Relaxed structures from a DFT study of interstitial C at the C core of the basal 30° Shockley partial in SiC (P63mc)

They can include metastable forms and reference structures, such as a clean host or a free molecule. Learned potentials proposed many of the starting structures, and made any amorphous part.

The defect in the dipole's cell (C449Si448, charge +1, net moment 1 μB), relaxed in r2SCAN:
897
Lattice="19.1785 -20.1684 -0.681 18.2296 20.1684 0.7312 0 0 12.3107" pbc="T T T"
C 15.356 -0.327 0.029
C 19.05 -2.834 0.137
Si 20.817 -2.2 0.119
C 10.128 -0.367 0.077
Si 11.817 0.304 0.05
C 17.27 -17.956 0.201
Si 20.835 -17.332 0.212
C 15.553 -5.368 0.248
C 20.895 -5.354 0.233
Si 19.105 -4.729 0.214
C 13.714 -2.846 0.218
C 24.431 -2.801 0.179
Si 15.474 -2.215 0.152
Si 26.208 -2.137 0.194
C 15.554 -15.433 0.288
C 20.891 -15.443 0.261
Si 19.115 -14.808 0.266
C 19.143 -12.913 0.293
C 24.502 -12.924 0.328
Si 15.586 -12.286 0.321
Si 20.927 -12.29 0.297
C 15.592 -10.399 0.317
C 20.934 -10.399 0.304
Si 17.369 -9.77 0.297
Si 22.715 -9.764 0.328
C 12.031 -7.883 0.339
C 17.358 -7.876 0.275
C 22.706 -7.863 0.318
Si 15.578 -7.256 0.284
Si 20.918 -7.245 0.28
Si 13.773 -4.742 0.28
Si 24.472 -4.697 0.275
Si 10.198 -2.238 0.338
C 13.807 -12.901 0.36
C 10.258 -10.387 0.418
C 26.289 -10.402 0.395
Si 12.037 -9.77 0.365
Si 10.254 -7.274 0.396
Si 26.284 -7.21 0.396
C 10.247 -5.391 0.391
C 26.279 -5.299 0.36
Si 28.072 -9.764 0.462
C 28.066 -7.853 0.484
Si 8.476 -4.78 0.498
Si 29.893 -4.697 0.547
C 31.671 -5.348 0.602
C 8.47 -2.903 0.559
C 29.938 -2.8 0.606
C 3.214 -2.847 0.68
Si 4.987 -2.222 0.671
Si 31.751 -2.19 0.695
C 5.072 -0.328 0.782
C 31.879 -0.296 0.842
Si 3.319 0.312 0.802
Si 35.417 0.322 0.85
Si 8.6 0.291 0.873
Si 30.141 0.345 0.912
C 3.428 2.201 0.899
C 30.203 2.244 1.026
Si 7.039 2.813 0.994
Si 33.739 2.847 0.966
C 7.087 4.699 1.029
Si 5.301 5.345 0.987
C 8.831 2.163 1.086
Si 28.481 2.972 1.141
Si 32.019 5.376 1.069
C 10.697 7.23 1.149
Si 7.112 7.865 1.057
C 28.492 4.829 1.161
Si 10.713 5.327 1.164
Si 26.712 5.421 1.237
C 26.71 7.299 1.228
Si 12.479 7.865 1.218
Si 28.489 7.906 1.167
C 12.468 9.761 1.224
Si 24.926 10.396 1.223
C 24.926 12.279 1.218
C 25 2.252 1.312
C 12.508 4.701 1.273
C 23.184 4.753 1.318
Si 16.083 5.353 1.325
Si 21.407 5.372 1.338
C 16.054 7.248 1.286
C 21.385 7.264 1.308
Si 17.83 7.877 1.305
Si 23.155 7.894 1.282
C 17.818 9.766 1.295
C 23.15 9.774 1.264
Si 14.251 10.395 1.267
Si 19.596 10.397 1.294
C 14.253 12.294 1.287
C 19.601 12.291 1.303
Si 12.472 12.926 1.254
Si 17.825 12.914 1.313
Si 23.154 12.903 1.27
C 17.849 14.804 1.347
C 23.169 14.789 1.304
Si 16.077 15.439 1.346
Si 21.403 15.427 1.345
Si 25.074 0.352 1.433
C 14.354 2.197 1.416
C 19.709 2.216 1.418
Si 12.546 2.808 1.361
Si 17.923 2.838 1.415
Si 23.225 2.864 1.366
C 17.869 4.726 1.353
C 16.128 17.334 1.409
Si 17.915 17.963 1.43
C 18.051 -0.321 1.541
C 23.342 -0.298 1.518
Si 19.805 0.32 1.515
C 17.998 19.859 1.514
C 12.693 -0.343 1.638
Si 14.466 0.304 1.566
C 19.933 -17.959 1.737
Si 18.166 -17.328 1.749
C 16.386 -2.843 1.692
C 21.729 -2.823 1.682
Si 18.146 -2.209 1.658
Si 23.501 -2.182 1.681
C 18.218 -15.439 1.8
Si 16.447 -14.804 1.826
Si 21.791 -14.812 1.811
C 21.82 -12.916 1.836
Si 18.253 -12.289 1.835
C 18.261 -10.401 1.836
Si 20.04 -9.768 1.838
C 14.693 -7.878 1.833
C 20.03 -7.872 1.82
Si 18.247 -7.252 1.806
C 12.893 -5.374 1.838
C 18.222 -5.364 1.764
C 23.581 -5.335 1.816
Si 16.439 -4.737 1.767
Si 21.782 -4.718 1.766
C 27.206 -2.721 1.815
Si 12.83 -2.225 1.762
C 16.473 -12.911 1.852
Si 12.925 -12.274 1.908
Si 23.607 -12.292 1.863
C 12.928 -10.394 1.896
C 23.611 -10.397 1.876
Si 14.703 -9.77 1.858
Si 25.394 -9.759 1.923
C 9.362 -7.892 1.942
C 25.388 -7.848 1.925
Si 12.914 -7.263 1.865
Si 23.597 -7.231 1.862
Si 11.116 -4.75 1.912
Si 27.19 -4.654 1.905
C 11.068 -2.828 1.901
Si 9.365 -9.772 1.963
Si 7.587 -7.279 2.015
Si 28.965 -7.221 2.04
C 7.592 -5.4 2.042
C 28.974 -5.316 2.055
Si 5.829 -4.757 2.111
Si 7.634 -2.266 2.148
Si 29.05 -2.158 2.146
Si 32.578 -4.721 2.165
C 5.859 -2.862 2.184
C 32.63 -2.824 2.233
Si 2.341 -2.21 2.232
Si 34.427 -2.2 2.275
C 7.729 -0.372 2.335
C 2.422 -0.315 2.321
Si 0.665 0.319 2.335
Si 5.971 0.297 2.342
Si 27.634 0.55 2.347
C 34.518 -0.305 2.376
Si 32.76 0.331 2.408
C 29.273 -0.292 2.456
C 6.113 2.182 2.491
C 32.846 2.221 2.501
Si 4.335 2.827 2.461
C 4.393 4.716 2.509
Si 31.093 2.862 2.568
C 31.127 4.752 2.614
Si 8.005 5.32 2.59
C 8.012 7.227 2.604
C 27.621 2.37 2.704
Si 9.793 2.752 2.676
C 9.801 4.663 2.665
Si 29.372 5.419 2.692
C 29.378 7.298 2.698
Si 9.796 7.862 2.674
C 9.788 9.762 2.692
Si 25.853 2.918 2.822
C 25.829 4.791 2.794
Si 13.408 5.343 2.808
Si 24.056 5.396 2.841
C 13.381 7.241 2.771
C 18.722 7.255 2.849
C 24.045 7.281 2.818
Si 15.16 7.872 2.815
Si 20.495 7.883 2.845
Si 25.819 7.902 2.773
C 15.146 9.763 2.811
C 20.486 9.769 2.83
C 25.817 9.778 2.753
Si 11.571 10.399 2.754
Si 16.927 10.396 2.832
Si 22.261 10.399 2.808
C 11.569 12.304 2.779
C 16.93 12.292 2.847
C 22.265 12.288 2.811
Si 15.151 12.917 2.836
Si 20.491 12.912 2.842
C 11.621 2.147 2.892
C 22.359 2.229 2.924
Si 15.257 2.832 2.939
Si 20.581 2.847 2.944
C 15.2 4.72 2.867
C 20.53 4.736 2.888
Si 18.75 5.361 2.885
C 15.176 14.809 2.869
C 20.513 14.799 2.877
Si 18.744 15.434 2.896
C 26.053 -0.247 2.987
Si 22.447 0.335 3.036
C 17.05 2.209 2.964
C 18.791 17.329 2.958
C 15.426 -0.332 3.088
C 20.698 -0.312 3.075
Si 17.166 0.313 3.062
C 19.048 -2.834 3.214
Si 15.5 -2.221 3.221
Si 20.814 -2.199 3.197
Si 11.82 0.261 3.221
C 17.271 -17.956 3.279
Si 20.833 -17.332 3.291
C 20.89 -15.443 3.34
Si 19.114 -14.808 3.345
C 15.565 -5.376 3.323
C 20.895 -5.354 3.312
Si 19.105 -4.729 3.291
C 13.75 -2.868 3.283
C 24.447 -2.788 3.255
Si 26.235 -2.117 3.278
C 15.555 -15.433 3.365
C 13.808 -12.902 3.437
C 19.143 -12.914 3.371
C 24.503 -12.925 3.405
Si 15.587 -12.288 3.398
Si 20.927 -12.29 3.375
C 15.594 -10.403 3.392
C 20.933 -10.399 3.382
Si 12.038 -9.775 3.441
Si 17.371 -9.773 3.374
Si 22.715 -9.764 3.407
C 12.033 -7.892 3.415
C 17.363 -7.88 3.351
C 22.705 -7.864 3.396
Si 15.585 -7.262 3.361
Si 20.918 -7.245 3.358
C 26.281 -5.299 3.436
Si 13.788 -4.759 3.352
Si 24.478 -4.69 3.352
C 10.257 -10.388 3.494
C 26.29 -10.403 3.473
Si 28.071 -9.764 3.54
Si 10.254 -7.29 3.466
Si 26.284 -7.21 3.474
C 10.248 -5.416 3.463
Si 10.239 -2.326 3.54
C 28.067 -7.854 3.561
Si 8.477 -4.797 3.577
Si 29.892 -4.698 3.63
C 31.671 -5.349 3.681
C 8.478 -2.92 3.654
C 29.934 -2.802 3.696
Si 4.986 -2.224 3.743
C 3.213 -2.847 3.755
Si 31.746 -2.186 3.78
C 5.07 -0.329 3.857
C 31.859 -0.292 3.938
Si 3.318 0.312 3.873
Si 8.599 0.258 3.881
Si 35.42 0.322 3.926
Si 30.101 0.353 4.007
C 3.426 2.201 3.979
Si 33.74 2.847 4.044
C 10.253 -0.514 4.07
C 8.826 2.136 4.142
C 30.206 2.242 4.11
Si 7.038 2.804 4.064
C 7.088 4.693 4.104
Si 5.302 5.343 4.064
Si 32.02 5.376 4.146
Si 7.113 7.863 4.136
Si 28.475 2.928 4.228
C 28.488 4.804 4.242
Si 10.713 5.314 4.223
C 10.696 7.221 4.221
Si 28.488 7.906 4.244
C 12.514 4.698 4.336
Si 26.714 5.415 4.315
C 26.711 7.295 4.305
Si 12.479 7.862 4.295
C 12.467 9.759 4.302
C 23.15 9.774 4.34
Si 14.251 10.394 4.345
Si 24.926 10.396 4.299
C 24.926 12.279 4.292
Si 12.471 12.926 4.332
Si 23.155 12.903 4.344
C 24.999 2.262 4.386
Si 12.561 2.808 4.413
Si 23.226 2.865 4.442
C 17.87 4.727 4.432
C 23.183 4.753 4.395
Si 16.085 5.354 4.404
Si 21.407 5.372 4.416
C 16.055 7.249 4.365
C 21.385 7.264 4.385
Si 17.831 7.877 4.383
Si 23.155 7.894 4.359
C 17.818 9.766 4.372
Si 19.596 10.397 4.371
C 14.253 12.293 4.365
C 19.601 12.29 4.38
Si 17.825 12.914 4.391
C 17.849 14.804 4.424
C 23.169 14.788 4.378
Si 16.077 15.439 4.423
Si 21.403 15.427 4.42
Si 25.112 0.37 4.494
C 14.376 2.197 4.479
C 19.711 2.216 4.498
Si 17.927 2.838 4.495
C 16.129 17.334 4.485
Si 17.915 17.963 4.506
C 18.054 -0.319 4.63
C 23.361 -0.289 4.579
Si 14.571 0.303 4.613
Si 19.806 0.32 4.599
C 18.001 19.859 4.59
Si 18.15 -2.209 4.74
C 12.888 -0.366 4.661
C 19.935 -17.961 4.817
Si 18.167 -17.329 4.829
C 18.225 -5.365 4.842
Si 16.442 -4.739 4.846
Si 21.783 -4.717 4.843
C 16.39 -2.844 4.776
C 21.731 -2.82 4.757
Si 12.891 -2.263 4.826
Si 23.504 -2.174 4.754
C 18.218 -15.44 4.879
Si 16.447 -14.805 4.905
Si 21.793 -14.813 4.89
C 16.472 -12.912 4.931
C 21.821 -12.917 4.914
Si 18.254 -12.29 4.914
Si 23.609 -12.297 4.941
C 18.261 -10.403 4.915
Si 14.71 -9.779 4.936
Si 20.04 -9.77 4.917
C 14.708 -7.895 4.91
C 20.03 -7.873 4.899
Si 12.934 -7.292 4.941
Si 18.248 -7.254 4.885
Si 23.598 -7.231 4.938
C 12.932 -5.423 4.914
C 23.581 -5.336 4.891
C 27.197 -2.731 4.896
Si 12.926 -12.275 4.985
C 12.93 -10.396 4.974
C 23.612 -10.4 4.955
Si 9.366 -9.776 5.042
Si 25.395 -9.761 5.001
C 9.363 -7.895 5.022
C 25.388 -7.849 5.003
Si 11.161 -4.848 4.982
Si 27.187 -4.657 4.983
C 11.178 -3.016 4.961
Si 7.586 -7.288 5.091
Si 28.964 -7.223 5.119
C 7.587 -5.412 5.117
C 28.972 -5.321 5.134
Si 5.825 -4.766 5.186
Si 32.58 -4.722 5.242
Si 7.606 -2.262 5.213
Si 29.021 -2.147 5.225
C 5.844 -2.872 5.259
C 32.635 -2.827 5.309
Si 2.339 -2.212 5.307
Si 34.43 -2.2 5.351
C 7.65 -0.366 5.373
C 2.426 -0.317 5.399
Si 0.665 0.318 5.413
Si 5.946 0.299 5.427
C 29.162 -0.262 5.517
C 34.526 -0.306 5.45
Si 32.772 0.332 5.477
Si 4.337 2.828 5.539
C 6.111 2.179 5.568
C 32.849 2.222 5.578
Si 31.097 2.865 5.642
C 4.395 4.714 5.587
C 10.342 -0.518 5.72
Si 9.833 2.768 5.718
C 9.81 4.663 5.732
C 31.128 4.753 5.69
Si 8.008 5.309 5.665
C 8.012 7.218 5.681
C 27.592 2.373 5.777
Si 29.373 5.421 5.761
C 13.378 7.235 5.848
C 29.379 7.298 5.772
Si 9.796 7.852 5.75
Si 25.819 7.901 5.849
C 9.789 9.756 5.77
C 25.816 9.777 5.83
Si 11.57 10.396 5.832
C 11.668 2.161 5.942
Si 25.838 2.928 5.897
C 15.197 4.718 5.946
C 25.823 4.798 5.874
Si 13.403 5.336 5.885
Si 24.053 5.399 5.919
C 18.723 7.255 5.928
C 24.043 7.283 5.895
Si 15.158 7.87 5.893
Si 20.495 7.882 5.923
C 15.145 9.761 5.889
C 20.486 9.768 5.907
Si 16.926 10.395 5.91
Si 22.261 10.397 5.884
C 11.569 12.302 5.856
C 16.93 12.291 5.924
C 22.264 12.285 5.886
Si 15.151 12.916 5.914
Si 20.491 12.91 5.919
C 15.177 14.808 5.946
C 25.947 -0.284 6.043
C 17.047 2.208 6.044
C 22.362 2.229 6.003
Si 15.254 2.83 6.016
Si 20.583 2.847 6.023
C 20.531 4.735 5.967
Si 18.75 5.361 5.964
C 20.511 14.798 5.953
Si 18.743 15.434 5.972
C 18.789 17.329 6.034
Si 11.947 0.273 6.104
Si 22.459 0.335 6.107
Si 27.589 0.554 6.141
C 15.423 -0.33 6.194
C 20.708 -0.311 6.155
Si 17.166 0.313 6.159
C 19.051 -2.833 6.295
C 24.43 -2.8 6.334
Si 15.507 -2.22 6.31
Si 20.818 -2.199 6.276
Si 26.207 -2.137 6.35
C 17.27 -17.957 6.357
Si 20.838 -17.334 6.371
C 15.554 -15.433 6.444
C 20.894 -15.446 6.419
Si 19.116 -14.81 6.423
C 19.145 -12.915 6.449
C 17.364 -7.881 6.431
Si 15.587 -7.264 6.439
Si 20.919 -7.245 6.436
C 15.569 -5.378 6.404
C 20.896 -5.354 6.389
Si 13.793 -4.765 6.432
Si 19.106 -4.729 6.37
Si 24.472 -4.697 6.431
C 13.759 -2.871 6.376
Si 10.27 -2.328 6.426
C 13.807 -12.902 6.516
C 24.508 -12.936 6.482
Si 15.587 -12.289 6.478
Si 20.929 -12.293 6.454
C 15.594 -10.404 6.474
C 20.934 -10.401 6.461
Si 12.039 -9.778 6.52
Si 17.371 -9.774 6.453
Si 22.716 -9.766 6.485
C 12.036 -7.896 6.494
C 22.706 -7.864 6.474
C 10.253 -5.431 6.542
C 26.279 -5.3 6.515
C 10.258 -10.39 6.574
C 26.29 -10.408 6.551
Si 28.071 -9.767 6.617
C 28.066 -7.856 6.639
Si 10.255 -7.3 6.551
Si 26.284 -7.211 6.552
Si 8.487 -4.811 6.634
Si 8.915 0.301 6.58
Si 29.893 -4.697 6.703
C 8.495 -2.924 6.691
C 31.671 -5.349 6.758
C 3.205 -2.852 6.831
C 29.938 -2.8 6.762
Si 4.973 -2.236 6.813
Si 31.751 -2.19 6.85
C 5.064 -0.342 6.944
C 31.879 -0.296 6.997
Si 3.311 0.308 6.959
Si 35.416 0.322 7.004
Si 30.141 0.345 7.068
C 3.436 2.195 7.06
Si 7.069 2.766 7.129
Si 33.739 2.846 7.122
Si 5.314 5.329 7.14
C 8.882 2.118 7.186
C 30.203 2.244 7.182
C 7.104 4.666 7.182
Si 32.018 5.375 7.224
Si 7.116 7.856 7.214
Si 28.481 2.972 7.296
C 28.492 4.828 7.316
Si 10.707 5.297 7.31
C 10.693 7.209 7.301
Si 28.489 7.903 7.322
C 12.508 4.692 7.419
Si 26.711 5.42 7.393
C 16.054 7.248 7.443
C 26.71 7.298 7.383
Si 12.476 7.857 7.373
Si 23.155 7.893 7.437
C 12.465 9.755 7.379
C 23.149 9.774 7.419
Si 14.249 10.392 7.422
Si 19.596 10.396 7.449
Si 24.926 10.393 7.377
C 14.252 12.292 7.443
C 24.926 12.276 7.371
Si 12.471 12.925 7.41
Si 23.152 12.894 7.42
C 25 2.252 7.468
Si 12.553 2.803 7.49
Si 23.225 2.864 7.523
C 17.868 4.727 7.511
C 23.184 4.752 7.474
Si 16.082 5.353 7.483
Si 21.407 5.371 7.494
C 21.385 7.263 7.463
Si 17.83 7.876 7.461
C 17.818 9.765 7.45
C 19.601 12.29 7.457
Si 17.825 12.914 7.468
C 17.849 14.803 7.502
C 23.162 14.777 7.451
Si 16.076 15.438 7.501
Si 21.397 15.422 7.497
Si 25.074 0.352 7.589
C 14.359 2.193 7.558
C 19.709 2.216 7.577
Si 17.923 2.838 7.574
C 16.128 17.334 7.564
Si 17.914 17.963 7.584
C 12.734 -0.361 7.721
C 18.056 -0.32 7.715
C 23.342 -0.298 7.675
Si 14.495 0.301 7.694
Si 19.808 0.321 7.68
C 17.997 19.858 7.668
C 21.729 -2.823 7.839
Si 18.151 -2.209 7.822
Si 23.501 -2.182 7.838
C 19.934 -17.962 7.893
Si 18.167 -17.329 7.905
C 18.224 -5.364 7.922
Si 16.442 -4.738 7.927
Si 21.782 -4.719 7.923
C 16.391 -2.844 7.86
Si 12.853 -2.248 7.895
C 18.219 -15.44 7.956
Si 16.448 -14.805 7.982
Si 21.801 -14.822 7.967
C 16.473 -12.912 8.009
C 21.826 -12.923 7.992
Si 18.254 -12.29 7.991
Si 23.613 -12.302 8.019
C 18.261 -10.402 7.993
C 23.613 -10.403 8.032
Si 14.706 -9.773 8.014
Si 20.04 -9.769 7.994
C 14.699 -7.884 7.988
C 20.03 -7.873 7.976
Si 12.922 -7.275 8.019
Si 18.248 -7.253 7.963
Si 23.597 -7.231 8.017
C 12.908 -5.391 7.991
C 23.581 -5.336 7.972
Si 11.134 -4.79 8.047
C 11.101 -2.887 8.013
C 27.206 -2.721 7.97
Si 12.925 -12.275 8.065
C 12.929 -10.396 8.054
Si 9.365 -9.776 8.122
Si 25.395 -9.762 8.078
C 9.363 -7.896 8.103
C 25.388 -7.85 8.08
Si 27.19 -4.654 8.06
Si 7.586 -7.288 8.169
Si 28.965 -7.222 8.195
C 7.589 -5.406 8.192
C 28.974 -5.317 8.21
Si 5.809 -4.794 8.261
Si 32.579 -4.721 8.321
C 5.817 -2.903 8.328
Si 7.59 -2.435 8.27
Si 29.05 -2.158 8.301
C 8.959 -0.31 8.336
C 32.63 -2.824 8.389
Si 2.336 -2.214 8.387
Si 34.427 -2.2 8.43
C 7.62 -0.546 8.529
C 2.414 -0.319 8.476
C 34.518 -0.305 8.531
Si 0.66 0.317 8.489
Si 5.946 0.274 8.504
Si 27.635 0.55 8.502
C 29.273 -0.292 8.612
Si 32.76 0.33 8.563
Si 4.36 2.809 8.619
C 6.171 2.139 8.652
C 32.845 2.22 8.656
Si 31.092 2.862 8.723
C 4.411 4.697 8.665
Si 8.012 5.295 8.746
Si 9.826 2.71 8.848
C 9.801 4.629 8.822
C 31.127 4.752 8.769
Si 29.371 5.419 8.847
C 8.013 7.21 8.76
Si 9.795 7.851 8.827
C 9.788 9.755 8.846
C 27.621 2.37 8.859
C 13.378 7.234 8.926
C 29.378 7.297 8.854
Si 25.819 7.901 8.928
C 25.816 9.777 8.909
Si 11.57 10.395 8.909
C 11.569 12.301 8.934
C 11.645 2.145 9.025
Si 25.853 2.918 8.977
C 15.193 4.715 9.023
C 20.529 4.736 9.045
C 25.829 4.792 8.95
Si 13.401 5.335 8.963
Si 18.749 5.361 9.042
Si 24.056 5.396 8.997
C 18.722 7.255 9.006
C 24.045 7.282 8.973
Si 15.157 7.869 8.971
Si 20.495 7.882 9
C 15.144 9.761 8.967
C 20.485 9.768 8.985
Si 16.926 10.395 8.987
Si 22.261 10.397 8.963
C 16.93 12.291 9.002
C 22.265 12.286 8.966
Si 15.151 12.916 8.991
Si 20.491 12.909 8.997
C 15.176 14.808 9.024
C 20.511 14.797 9.032
C 26.054 -0.247 9.142
C 17.038 2.207 9.122
C 22.358 2.23 9.081
Si 15.244 2.826 9.095
Si 20.58 2.847 9.101
Si 18.742 15.433 9.051
C 18.788 17.327 9.113
C 20.699 -0.312 9.237
Si 11.801 0.26 9.2
Si 17.141 0.312 9.229
Si 22.447 0.335 9.195
C 10.02 -0.471 9.312
C 15.381 -0.33 9.259
C 17.27 -17.956 9.434
Si 20.838 -17.334 9.445
Si 19.104 -4.729 9.45
C 13.729 -2.854 9.448
C 19.048 -2.834 9.376
C 24.448 -2.788 9.411
Si 15.486 -2.219 9.384
Si 20.815 -2.2 9.356
Si 26.235 -2.118 9.433
C 15.555 -15.433 9.52
C 20.894 -15.446 9.495
Si 19.116 -14.81 9.499
C 19.145 -12.915 9.526
Si 20.929 -12.293 9.53
C 20.934 -10.401 9.537
Si 17.37 -9.771 9.531
C 17.36 -7.877 9.508
Si 15.581 -7.258 9.517
Si 20.918 -7.245 9.514
C 15.558 -5.371 9.481
C 20.895 -5.354 9.468
Si 13.779 -4.75 9.511
Si 24.479 -4.69 9.508
C 13.808 -12.902 9.593
C 24.511 -12.939 9.561
Si 15.586 -12.287 9.555
C 15.593 -10.401 9.551
C 26.29 -10.406 9.627
Si 12.038 -9.773 9.598
Si 22.715 -9.766 9.561
C 12.033 -7.887 9.572
C 22.705 -7.865 9.551
Si 10.256 -7.284 9.626
Si 26.285 -7.211 9.628
C 10.249 -5.403 9.617
C 26.282 -5.3 9.591
Si 10.203 -2.37 9.578
C 10.257 -10.386 9.653
Si 28.072 -9.766 9.694
C 28.067 -7.855 9.716
Si 8.47 -4.818 9.738
C 31.671 -5.349 9.836
Si 29.892 -4.699 9.785
C 8.457 -2.94 9.8
C 3.206 -2.853 9.91
C 29.934 -2.802 9.851
Si 4.975 -2.236 9.903
Si 31.746 -2.186 9.935
C 5.052 -0.342 10.007
Si 3.305 0.307 10.028
C 31.859 -0.292 10.094
Si 35.418 0.322 10.082
C 3.435 2.195 10.132
Si 30.101 0.353 10.163
Si 33.739 2.847 10.199
Si 5.32 5.322 10.221
C 30.206 2.242 10.266
Si 7.101 2.744 10.25
C 7.114 4.656 10.264
Si 32.02 5.376 10.302
Si 7.116 7.859 10.289
C 8.944 2.116 10.405
Si 28.475 2.928 10.383
C 28.488 4.804 10.398
Si 10.707 5.307 10.386
C 10.693 7.216 10.375
Si 12.476 7.859 10.449
Si 28.489 7.907 10.401
C 25 2.262 10.542
C 12.504 4.692 10.493
Si 26.714 5.415 10.471
C 16.053 7.247 10.52
C 21.385 7.264 10.541
C 26.711 7.296 10.461
Si 17.83 7.876 10.538
Si 23.155 7.894 10.514
C 12.466 9.757 10.457
C 17.818 9.765 10.528
C 23.15 9.775 10.497
Si 14.25 10.393 10.5
Si 19.596 10.396 10.527
Si 24.926 10.396 10.456
C 14.252 12.292 10.521
C 19.601 12.29 10.536
C 24.927 12.28 10.45
Si 12.471 12.925 10.487
Si 17.825 12.913 10.546
Si 23.152 12.896 10.504
C 23.164 14.78 10.539
Si 25.113 0.37 10.649
C 14.349 2.194 10.639
Si 12.544 2.803 10.58
Si 23.226 2.865 10.597
C 17.866 4.725 10.588
C 23.184 4.754 10.551
Si 16.08 5.351 10.56
Si 21.407 5.372 10.571
C 17.849 14.803 10.58
Si 16.077 15.438 10.579
Si 21.398 15.422 10.577
C 16.129 17.333 10.641
C 23.363 -0.289 10.735
C 19.704 2.215 10.654
Si 17.918 2.836 10.651
Si 17.915 17.962 10.663
C 17.999 19.858 10.746
C 12.689 -0.342 10.808
C 18.035 -0.32 10.788
Si 9.154 0.255 10.797
Si 14.459 0.301 10.768
Si 19.795 0.32 10.756
C 16.376 -2.839 10.935
C 21.733 -2.821 10.913
Si 18.14 -2.209 10.898
Si 23.506 -2.174 10.91
C 19.935 -17.961 10.969
Si 18.167 -17.329 10.982
C 18.218 -15.44 11.033
Si 21.794 -14.814 11.044
Si 18.245 -7.252 11.041
C 18.219 -5.362 10.999
C 23.582 -5.336 11.046
Si 16.434 -4.735 11.004
Si 21.784 -4.717 10.999
Si 12.832 -2.229 10.979
Si 16.447 -14.804 11.06
C 16.472 -12.911 11.086
C 21.822 -12.917 11.069
Si 12.925 -12.272 11.141
Si 18.253 -12.289 11.068
Si 23.61 -12.297 11.094
C 12.928 -10.392 11.131
C 18.26 -10.401 11.07
C 23.613 -10.4 11.107
Si 14.704 -9.77 11.092
Si 20.039 -9.769 11.071
C 14.696 -7.88 11.066
C 20.028 -7.872 11.054
Si 12.919 -7.268 11.098
Si 23.598 -7.231 11.093
C 12.902 -5.384 11.071
Si 11.128 -4.781 11.141
Si 27.187 -4.657 11.138
C 11.094 -2.891 11.112
C 27.197 -2.731 11.051
Si 9.367 -9.769 11.199
Si 25.395 -9.76 11.155
C 9.364 -7.885 11.18
C 25.388 -7.848 11.157
Si 7.585 -7.284 11.253
Si 28.964 -7.223 11.273
C 7.586 -5.408 11.282
C 28.972 -5.321 11.289
Si 5.823 -4.764 11.345
Si 32.58 -4.722 11.397
C 5.841 -2.871 11.413
Si 7.598 -2.253 11.385
Si 29.021 -2.147 11.38
C 32.635 -2.827 11.464
Si 2.341 -2.213 11.468
Si 34.43 -2.2 11.507
C 7.635 -0.37 11.583
C 2.424 -0.317 11.556
C 34.526 -0.306 11.606
Si 0.664 0.317 11.569
Si 5.946 0.301 11.561
Si 32.772 0.332 11.632
C 29.162 -0.262 11.673
C 6.117 2.179 11.728
C 32.849 2.222 11.733
Si 4.341 2.827 11.694
C 4.397 4.714 11.742
Si 31.097 2.865 11.797
C 31.128 4.753 11.846
Si 8.01 5.318 11.826
C 8.01 7.225 11.837
C 27.592 2.373 11.933
C 9.811 4.694 11.917
Si 29.373 5.422 11.916
C 29.379 7.299 11.928
Si 9.796 7.856 11.905
C 9.789 9.758 11.924
Si 9.832 2.813 11.954
C 25.824 4.798 12.029
Si 13.399 5.334 12.043
C 13.376 7.235 12.004
Si 15.157 7.869 12.048
Si 25.82 7.903 12.005
C 15.144 9.761 12.044
C 25.817 9.781 11.986
Si 11.571 10.397 11.987
Si 22.261 10.397 12.042
C 11.569 12.303 12.011
C 22.265 12.287 12.046
C 11.65 2.191 12.13
Si 25.839 2.929 12.052
C 15.192 4.714 12.101
C 20.531 4.735 12.121
Si 18.75 5.361 12.118
Si 24.053 5.4 12.074
C 18.723 7.255 12.082
C 24.044 7.284 12.051
Si 20.495 7.883 12.078
C 20.486 9.769 12.063
Si 16.926 10.395 12.065
C 16.93 12.291 12.08
Si 15.151 12.916 12.069
Si 20.491 12.91 12.076
C 15.177 14.808 12.102
C 20.512 14.798 12.112
Si 18.743 15.434 12.129
C 25.948 -0.285 12.198
C 17.034 2.207 12.2
C 22.362 2.229 12.157
Si 15.239 2.825 12.175
Si 20.582 2.847 12.177
C 18.791 17.329 12.191
C 20.707 -0.312 12.306
Si 17.127 0.312 12.306
Si 22.458 0.335 12.26
Si 27.59 0.554 12.296
